Relaxed point defects in HfMg2Te4 (Cmmm)

Each is one defect in a periodic cell, named by the atoms that it adds and removes. Nearby atoms may have rearranged, and its site needn't be the most stable one. Unless it was free, the lattice is the bulk crystal's, which may come from another functional.

One interstitial Ag atom (AgHf8Mg16Te32), relaxed in r2SCAN+rVV10 with the lattice free:
57
Lattice="-8.4289 0 -8.2009 0 0 -16.4019 -16.8578 -11.8975 -16.4019" pbc="T T T"
Ag -21.086 -10.574 -34.881
Mg -18.952 -8.923 -30.757
Te -16.871 -9.009 -28.728
Mg -19.005 -8.929 -26.68
Mg -14.892 -8.771 -26.679
Te -14.715 -5.928 -26.68
Te -10.598 -5.928 -26.68
Te -16.871 -9.009 -24.631
Hf -12.657 -5.853 -24.604
Te -12.657 -8.789 -24.539
Mg -18.953 -8.924 -22.602
Mg -14.791 -8.923 -22.556
Te -14.728 -5.953 -22.577
Te -10.586 -5.953 -22.577
Mg -10.54 -3.002 -22.573
Te -6.352 -0.009 -22.525
Te -16.871 -9.009 -20.527
Te -12.657 -8.867 -20.539
Hf -12.657 -5.948 -20.519
Te -12.657 -3.034 -20.536
Te -8.461 -2.938 -20.534
Mg -14.737 -8.929 -18.479
Mg -18.85 -8.771 -18.478
Te -14.728 -5.96 -18.479
Te -10.586 -5.96 -18.479
Mg -10.565 -2.983 -18.479
Mg -6.363 -3.028 -18.478
Te -6.515 -0.128 -18.479
Te -16.871 -9.009 -16.43
Te -12.657 -8.867 -16.418
Hf -12.657 -5.947 -16.438
Te -12.657 -3.033 -16.421
Te -4.228 -2.983 -16.433
Te -8.462 -2.938 -16.423
Mg -14.79 -8.924 -14.401
Te -14.728 -5.952 -14.381
Te -10.585 -5.952 -14.381
Mg -10.541 -3.001 -14.384
Mg -6.344 -3.002 -14.372
Te -6.352 -0.01 -14.432
Te -2.104 -0.01 -14.432
Te -12.657 -8.789 -12.419
Hf -12.657 -5.853 -12.355
Hf -8.348 -0.031 -12.383
Hf -0.107 -0.031 -12.383
Te -8.423 -2.938 -12.333
Mg -10.522 -3.028 -10.277
Mg -6.32 -2.983 -10.278
Te -6.339 -0.004 -10.278
Te -2.117 -0.004 -10.278
Te -8.423 -2.938 -8.222
Hf -8.349 -0.031 -8.174
Hf -0.107 -0.031 -8.174
Mg -6.343 -3.001 -6.183
Te -2.104 -0.009 -6.123
Te -4.228 -2.983 -4.122
Te -1.941 -0.128 -2.077
